Relaxed structures from a DFT study of the reaction Si2H6(g) → Si2H5* + H* (dissociative adsorption; Si2H5 goes to the P atom and H to the Si atom) at the two atoms of one dimer (bare Si and bare P) on clean Si(001)-2×1

They can include metastable forms and reference structures, such as a clean host or a free molecule. Learned potentials proposed many of the starting structures, and made any amorphous part.

A slab (H32PSi111, net moment 1 μB), relaxed in r2SCAN+rVV10 with the first 64 atoms held:
144
Lattice="15.3748 0 0 0 15.3748 0 0 0 27.5" pbc="T T F"
H 1.922 0.789 6
H 5.766 0.789 6
H 9.609 0.789 6
H 13.453 0.789 6
H 1.922 3.055 6
H 5.766 3.055 6
H 9.609 3.055 6
H 13.453 3.055 6
H 1.922 4.633 6
H 5.766 4.633 6
H 9.609 4.633 6
H 13.453 4.633 6
H 1.922 6.899 6
H 5.766 6.899 6
H 9.609 6.899 6
H 13.453 6.899 6
H 1.922 8.476 6
H 5.766 8.476 6
H 9.609 8.476 6
H 13.453 8.476 6
H 1.922 10.742 6
H 5.766 10.742 6
H 9.609 10.742 6
H 13.453 10.742 6
H 1.922 12.32 6
H 5.766 12.32 6
H 9.609 12.32 6
H 13.453 12.32 6
H 1.922 14.586 6
H 5.766 14.586 6
H 9.609 14.586 6
H 13.453 14.586 6
Si 1.922 1.922 6.968
Si 5.766 1.922 6.968
Si 9.609 1.922 6.968
Si 13.453 1.922 6.968
Si 1.922 5.766 6.968
Si 5.766 5.766 6.968
Si 9.609 5.766 6.968
Si 13.453 5.766 6.968
Si 1.922 9.609 6.968
Si 5.766 9.609 6.968
Si 9.609 9.609 6.968
Si 13.453 9.609 6.968
Si 1.922 13.453 6.968
Si 5.766 13.453 6.968
Si 9.609 13.453 6.968
Si 13.453 13.453 6.968
Si 0 1.922 8.327
Si 3.844 1.922 8.327
Si 7.687 1.922 8.327
Si 11.531 1.922 8.327
Si 0 5.766 8.327
Si 3.844 5.766 8.327
Si 7.687 5.766 8.327
Si 11.531 5.766 8.327
Si 0 9.609 8.327
Si 3.844 9.609 8.327
Si 7.687 9.609 8.327
Si 11.531 9.609 8.327
Si 0 13.453 8.327
Si 3.844 13.453 8.327
Si 7.687 13.453 8.327
Si 11.531 13.453 8.327
Si 3.863 0 9.688
Si 7.628 0 9.685
Si 11.548 0 9.686
Si 15.312 0 9.682
Si 3.905 3.843 9.682
Si 7.671 3.841 9.684
Si 11.591 3.844 9.685
Si 15.35 3.846 9.69
Si 3.858 7.687 9.686
Si 7.622 7.687 9.671
Si 11.557 7.687 9.677
Si 15.315 7.687 9.678
Si 3.905 11.532 9.682
Si 7.671 11.534 9.684
Si 11.591 11.531 9.685
Si 15.35 11.529 9.69
Si 1.892 0.001 10.941
Si 9.582 0 10.946
Si 1.95 3.845 10.939
Si 9.635 3.835 10.946
Si 1.89 7.688 10.944
Si 9.58 7.688 10.913
Si 1.95 11.532 10.94
Si 9.635 11.54 10.946
Si 5.743 -0.001 11.147
Si 13.425 0 11.142
Si 5.795 3.838 11.14
Si 5.742 7.687 11.134
Si 13.435 7.687 11.135
Si 5.795 11.536 11.14
Si 13.471 3.853 11.155
Si 13.471 11.521 11.155
Si 9.635 5.774 12.232
Si 9.635 9.601 12.232
Si 1.923 1.924 12.266
Si 9.615 1.917 12.278
Si 1.919 5.765 12.27
Si 1.92 9.612 12.269
Si 1.925 13.453 12.267
Si 9.615 13.458 12.281
Si 5.756 5.767 12.539
Si 5.756 9.607 12.54
Si 5.773 1.921 12.56
Si 13.456 1.922 12.552
Si 13.44 5.784 12.564
Si 13.44 9.59 12.564
Si 5.774 13.452 12.561
Si 13.456 13.452 12.551
Si 0.109 1.815 13.804
Si 7.804 1.801 13.818
Si 3.738 2.029 13.803
Si 11.434 2.04 13.811
Si 3.736 5.654 13.805
Si 7.81 5.79 13.751
Si 11.377 5.788 13.775
Si 0.103 5.873 13.808
Si 0.103 9.497 13.807
Si 7.811 9.585 13.751
Si 11.378 9.585 13.774
Si 3.735 9.719 13.805
Si 3.74 13.343 13.805
Si 11.436 13.335 13.813
Si 0.109 13.558 13.803
Si 7.803 13.572 13.821
Si 0.99 3.844 14.54
Si 8.732 3.809 14.537
Si 2.857 7.686 14.537
Si 0.989 11.527 14.538
Si 8.732 11.565 14.54
Si 2.852 15.373 14.534
Si 10.553 -0.001 14.561
Si 8.645 7.687 14.869
P 10.937 7.687 15.029
Si 10.942 3.912 15.205
Si 10.944 11.461 15.205
Si 8.328 0 15.278
Si 3.216 3.84 15.266
Si 0.638 7.686 15.263
Si 3.215 11.531 15.268
Si 0.63 15.373 15.261

A slab (H38PSi113, net moment 1 μB), relaxed in r2SCAN+rVV10 with the first 64 atoms held:
152
Lattice="15.3748 0 0 0 15.3748 0 0 0 27.5" pbc="T T F"
H 1.922 0.789 6
H 5.766 0.789 6
H 9.609 0.789 6
H 13.453 0.789 6
H 1.922 3.055 6
H 5.766 3.055 6
H 9.609 3.055 6
H 13.453 3.055 6
H 1.922 4.633 6
H 5.766 4.633 6
H 9.609 4.633 6
H 13.453 4.633 6
H 1.922 6.899 6
H 5.766 6.899 6
H 9.609 6.899 6
H 13.453 6.899 6
H 1.922 8.476 6
H 5.766 8.476 6
H 9.609 8.476 6
H 13.453 8.476 6
H 1.922 10.742 6
H 5.766 10.742 6
H 9.609 10.742 6
H 13.453 10.742 6
H 1.922 12.32 6
H 5.766 12.32 6
H 9.609 12.32 6
H 13.453 12.32 6
H 1.922 14.586 6
H 5.766 14.586 6
H 9.609 14.586 6
H 13.453 14.586 6
Si 1.922 1.922 6.968
Si 5.766 1.922 6.968
Si 9.609 1.922 6.968
Si 13.453 1.922 6.968
Si 1.922 5.766 6.968
Si 5.766 5.766 6.968
Si 9.609 5.766 6.968
Si 13.453 5.766 6.968
Si 1.922 9.609 6.968
Si 5.766 9.609 6.968
Si 9.609 9.609 6.968
Si 13.453 9.609 6.968
Si 1.922 13.453 6.968
Si 5.766 13.453 6.968
Si 9.609 13.453 6.968
Si 13.453 13.453 6.968
Si 0 1.922 8.327
Si 3.844 1.922 8.327
Si 7.687 1.922 8.327
Si 11.531 1.922 8.327
Si 0 5.766 8.327
Si 3.844 5.766 8.327
Si 7.687 5.766 8.327
Si 11.531 5.766 8.327
Si 0 9.609 8.327
Si 3.844 9.609 8.327
Si 7.687 9.609 8.327
Si 11.531 9.609 8.327
Si 0 13.453 8.327
Si 3.844 13.453 8.327
Si 7.687 13.453 8.327
Si 11.531 13.453 8.327
Si 3.865 0 9.689
Si 7.628 0 9.685
Si 11.548 0 9.685
Si 15.315 0 9.683
Si 3.901 3.843 9.684
Si 7.669 3.841 9.684
Si 11.591 3.843 9.684
Si 15.349 3.845 9.689
Si 3.857 7.687 9.685
Si 7.623 7.688 9.67
Si 11.559 7.688 9.674
Si 15.315 7.688 9.676
Si 3.902 11.531 9.685
Si 7.669 11.534 9.685
Si 11.591 11.531 9.685
Si 15.352 11.529 9.691
Si 1.895 -0.001 10.944
Si 9.582 0.001 10.947
Si 1.944 3.844 10.943
Si 9.635 3.835 10.943
Si 1.889 7.686 10.942
Si 9.583 7.691 10.908
Si 1.948 11.526 10.948
Si 9.634 11.541 10.946
Si 5.744 -0.001 11.149
Si 13.426 -0.001 11.14
Si 5.793 3.837 11.14
Si 5.743 7.687 11.131
Si 13.436 7.688 11.132
Si 5.793 11.536 11.143
Si 13.471 3.856 11.154
Si 13.472 11.52 11.154
Si 9.642 5.777 12.222
Si 9.637 9.601 12.231
Si 1.924 1.923 12.269
Si 9.616 1.919 12.281
Si 1.914 5.762 12.265
Si 1.919 9.605 12.273
Si 1.926 13.452 12.271
Si 9.616 13.459 12.281
Si 13.457 1.923 12.547
Si 5.754 5.768 12.536
Si 5.753 9.604 12.54
Si 13.46 13.451 12.548
Si 5.775 1.921 12.563
Si 13.447 5.787 12.562
Si 13.447 9.589 12.563
Si 5.774 13.453 12.564
Si 7.817 5.788 13.732
Si 7.81 9.584 13.749
Si 0.108 1.819 13.801
Si 7.804 1.8 13.824
Si 3.74 2.028 13.806
Si 11.439 2.041 13.809
Si 3.718 5.671 13.776
Si 11.381 5.792 13.769
Si 0.105 5.898 13.812
Si 0.106 9.483 13.812
Si 11.382 9.585 13.772
Si 3.725 9.707 13.791
Si 3.74 13.344 13.81
Si 11.44 13.334 13.81
Si 0.111 13.554 13.803
Si 7.805 13.572 13.823
Si 2.849 -0.001 14.539
Si 8.734 3.81 14.532
Si 0.974 3.86 14.525
Si 0.986 11.516 14.529
Si 8.734 11.564 14.538
Si 10.565 0 14.561
Si 2.923 7.685 14.691
Si 8.645 7.682 14.86
P 10.936 7.687 15.028
Si 3.203 3.855 15.239
Si 10.944 3.916 15.199
Si 3.211 11.519 15.25
Si 10.945 11.461 15.201
Si 0.626 0.001 15.256
Si 8.34 -0.001 15.281
Si 0.608 7.692 15.318
H 6.108 5.261 16.131
H 3.844 7.758 16.225
Si 5.775 5.618 17.532
Si 3.867 6.979 17.577
H 2.578 6.265 17.671
H 6.911 6.366 18.129
H 5.495 4.395 18.321
H 3.918 8.104 18.542

A slab (H38PSi113, net moment 1 μB), relaxed in r2SCAN+rVV10 with the first 64 atoms held:
152
Lattice="15.3748 0 0 0 15.3748 0 0 0 27.5" pbc="T T F"
H 1.922 0.789 6
H 5.766 0.789 6
H 9.609 0.789 6
H 13.453 0.789 6
H 1.922 3.055 6
H 5.766 3.055 6
H 9.609 3.055 6
H 13.453 3.055 6
H 1.922 4.633 6
H 5.766 4.633 6
H 9.609 4.633 6
H 13.453 4.633 6
H 1.922 6.899 6
H 5.766 6.899 6
H 9.609 6.899 6
H 13.453 6.899 6
H 1.922 8.476 6
H 5.766 8.476 6
H 9.609 8.476 6
H 13.453 8.476 6
H 1.922 10.742 6
H 5.766 10.742 6
H 9.609 10.742 6
H 13.453 10.742 6
H 1.922 12.32 6
H 5.766 12.32 6
H 9.609 12.32 6
H 13.453 12.32 6
H 1.922 14.586 6
H 5.766 14.586 6
H 9.609 14.586 6
H 13.453 14.586 6
Si 1.922 1.922 6.968
Si 5.766 1.922 6.968
Si 9.609 1.922 6.968
Si 13.453 1.922 6.968
Si 1.922 5.766 6.968
Si 5.766 5.766 6.968
Si 9.609 5.766 6.968
Si 13.453 5.766 6.968
Si 1.922 9.609 6.968
Si 5.766 9.609 6.968
Si 9.609 9.609 6.968
Si 13.453 9.609 6.968
Si 1.922 13.453 6.968
Si 5.766 13.453 6.968
Si 9.609 13.453 6.968
Si 13.453 13.453 6.968
Si 0 1.922 8.327
Si 3.844 1.922 8.327
Si 7.687 1.922 8.327
Si 11.531 1.922 8.327
Si 0 5.766 8.327
Si 3.844 5.766 8.327
Si 7.687 5.766 8.327
Si 11.531 5.766 8.327
Si 0 9.609 8.327
Si 3.844 9.609 8.327
Si 7.687 9.609 8.327
Si 11.531 9.609 8.327
Si 0 13.453 8.327
Si 3.844 13.453 8.327
Si 7.687 13.453 8.327
Si 11.531 13.453 8.327
Si 3.863 0 9.692
Si 7.636 0 9.693
Si 11.546 0 9.693
Si 15.317 0.001 9.687
Si 3.893 3.842 9.68
Si 7.665 3.841 9.68
Si 11.59 3.843 9.684
Si 15.348 3.847 9.69
Si 3.855 7.688 9.681
Si 7.629 7.688 9.669
Si 11.574 7.688 9.667
Si 15.326 7.688 9.678
Si 3.893 11.532 9.682
Si 7.664 11.533 9.682
Si 11.585 11.53 9.688
Si 15.346 11.528 9.691
Si 1.942 3.843 10.946
Si 9.629 3.821 10.937
Si 9.599 7.69 10.895
Si 1.94 11.536 10.948
Si 9.624 11.549 10.947
Si 1.896 0.004 10.954
Si 1.897 7.69 10.952
Si 9.585 15.373 10.972
Si 13.428 0 11.146
Si 5.785 3.829 11.128
Si 5.743 7.689 11.121
Si 13.444 7.688 11.132
Si 5.786 11.545 11.133
Si 5.746 0 11.15
Si 13.469 3.85 11.156
Si 13.466 11.524 11.158
Si 9.654 5.77 12.195
Si 9.639 9.601 12.213
Si 1.929 1.928 12.277
Si 9.624 1.923 12.301
Si 1.918 5.764 12.269
Si 1.915 9.614 12.271
Si 1.923 13.454 12.275
Si 9.617 13.451 12.306
Si 5.728 5.765 12.51
Si 5.729 9.609 12.518
Si 5.768 1.925 12.56
Si 13.462 1.923 12.556
Si 13.449 5.787 12.56
Si 13.445 9.587 12.564
Si 5.768 13.452 12.562
Si 13.458 13.453 12.557
Si 7.801 5.724 13.676
Si 7.789 9.647 13.71
Si 0.114 1.821 13.806
Si 7.796 1.811 13.818
Si 3.741 2.032 13.81
Si 11.445 2.038 13.819
Si 3.729 5.654 13.803
Si 11.378 5.762 13.764
Si 0.109 5.871 13.806
Si 0.106 9.509 13.809
Si 11.374 9.604 13.771
Si 3.727 9.725 13.804
Si 3.737 13.35 13.804
Si 11.442 13.335 13.82
Si 0.11 13.559 13.807
Si 7.793 13.56 13.829
Si 2.865 0.003 14.534
Si 0.989 3.845 14.544
Si 8.755 3.795 14.546
Si 2.859 7.69 14.518
Si 0.986 11.535 14.543
Si 10.584 0 14.576
Si 8.704 7.68 14.587
Si 8.744 11.577 14.575
P 10.925 7.679 15.019
Si 10.968 3.916 15.235
Si 10.964 11.458 15.232
Si 0.643 0.003 15.255
Si 8.351 0.003 15.253
Si 3.22 3.848 15.274
Si 0.647 7.689 15.252
Si 3.216 11.538 15.268
H 5.814 7.549 15.857
H 8.178 7.599 16.321
H 6.585 4.113 16.605
Si 6.788 7.266 16.942
Si 6.835 5.055 17.722
H 6.687 8.303 18
H 8.168 4.81 18.323
H 5.772 4.937 18.75

A slab (H38PSi113, net moment 1 μB), relaxed in r2SCAN+rVV10 with the first 64 atoms held:
152
Lattice="15.3748 0 0 0 15.3748 0 0 0 27.5" pbc="T T F"
H 1.922 0.789 6
H 5.766 0.789 6
H 9.609 0.789 6
H 13.453 0.789 6
H 1.922 3.055 6
H 5.766 3.055 6
H 9.609 3.055 6
H 13.453 3.055 6
H 1.922 4.633 6
H 5.766 4.633 6
H 9.609 4.633 6
H 13.453 4.633 6
H 1.922 6.899 6
H 5.766 6.899 6
H 9.609 6.899 6
H 13.453 6.899 6
H 1.922 8.476 6
H 5.766 8.476 6
H 9.609 8.476 6
H 13.453 8.476 6
H 1.922 10.742 6
H 5.766 10.742 6
H 9.609 10.742 6
H 13.453 10.742 6
H 1.922 12.32 6
H 5.766 12.32 6
H 9.609 12.32 6
H 13.453 12.32 6
H 1.922 14.586 6
H 5.766 14.586 6
H 9.609 14.586 6
H 13.453 14.586 6
Si 1.922 1.922 6.968
Si 5.766 1.922 6.968
Si 9.609 1.922 6.968
Si 13.453 1.922 6.968
Si 1.922 5.766 6.968
Si 5.766 5.766 6.968
Si 9.609 5.766 6.968
Si 13.453 5.766 6.968
Si 1.922 9.609 6.968
Si 5.766 9.609 6.968
Si 9.609 9.609 6.968
Si 13.453 9.609 6.968
Si 1.922 13.453 6.968
Si 5.766 13.453 6.968
Si 9.609 13.453 6.968
Si 13.453 13.453 6.968
Si 0 1.922 8.327
Si 3.844 1.922 8.327
Si 7.687 1.922 8.327
Si 11.531 1.922 8.327
Si 0 5.766 8.327
Si 3.844 5.766 8.327
Si 7.687 5.766 8.327
Si 11.531 5.766 8.327
Si 0 9.609 8.327
Si 3.844 9.609 8.327
Si 7.687 9.609 8.327
Si 11.531 9.609 8.327
Si 0 13.453 8.327
Si 3.844 13.453 8.327
Si 7.687 13.453 8.327
Si 11.531 13.453 8.327
Si 3.864 0 9.687
Si 7.629 0 9.685
Si 11.549 0 9.686
Si 15.314 0 9.684
Si 3.901 3.844 9.684
Si 7.67 3.841 9.685
Si 11.591 3.843 9.685
Si 15.351 3.846 9.692
Si 3.857 7.688 9.685
Si 7.623 7.687 9.67
Si 11.559 7.686 9.675
Si 15.315 7.687 9.676
Si 3.9 11.531 9.684
Si 7.67 11.534 9.684
Si 11.592 11.531 9.684
Si 15.349 11.53 9.69
Si 1.895 0.002 10.944
Si 1.947 3.848 10.947
Si 9.635 3.834 10.946
Si 1.888 7.69 10.942
Si 9.583 7.683 10.908
Si 1.944 11.531 10.944
Si 9.636 11.54 10.944
Si 9.583 15.373 10.947
Si 5.743 0.001 11.146
Si 13.427 0 11.143
Si 5.793 3.839 11.14
Si 5.743 7.687 11.131
Si 13.436 7.686 11.133
Si 5.793 11.535 11.139
Si 13.471 3.853 11.155
Si 13.471 11.52 11.156
Si 9.636 5.773 12.232
Si 9.642 9.597 12.222
Si 1.928 1.923 12.271
Si 9.616 1.915 12.28
Si 1.918 5.77 12.271
Si 1.916 9.613 12.267
Si 1.927 13.454 12.27
Si 9.617 13.455 12.282
Si 5.754 5.771 12.538
Si 5.753 9.605 12.537
Si 5.773 1.922 12.56
Si 13.459 1.922 12.553
Si 13.446 5.784 12.562
Si 13.448 9.587 12.564
Si 5.774 13.453 12.556
Si 13.457 13.451 12.551
Si 7.809 5.789 13.75
Si 7.817 9.583 13.733
Si 0.114 1.818 13.806
Si 7.803 1.802 13.818
Si 3.743 2.034 13.81
Si 11.437 2.038 13.813
Si 3.724 5.67 13.787
Si 11.381 5.788 13.772
Si 0.105 5.887 13.81
Si 0.106 9.476 13.814
Si 11.381 9.583 13.77
Si 3.719 9.706 13.78
Si 3.745 13.35 13.805
Si 11.437 13.336 13.814
Si 0.112 13.553 13.802
Si 7.801 13.571 13.819
Si 2.858 0.003 14.543
Si 8.731 3.809 14.538
Si 0.99 3.857 14.528
Si 0.98 11.513 14.527
Si 8.73 11.563 14.532
Si 10.554 0 14.565
Si 2.923 7.689 14.693
Si 8.646 7.69 14.86
P 10.937 7.687 15.028
Si 3.214 3.859 15.25
Si 10.943 3.913 15.202
Si 3.21 11.524 15.241
Si 10.94 11.458 15.2
Si 8.324 -0.001 15.276
Si 0.609 7.678 15.314
Si 0.633 15.372 15.257
H 3.839 7.588 16.225
H 6.129 10.075 16.182
Si 3.833 8.386 17.566
H 2.576 9.159 17.596
Si 5.796 9.665 17.568
H 6.904 8.844 18.118
H 5.571 10.86 18.416
H 3.793 7.276 18.549
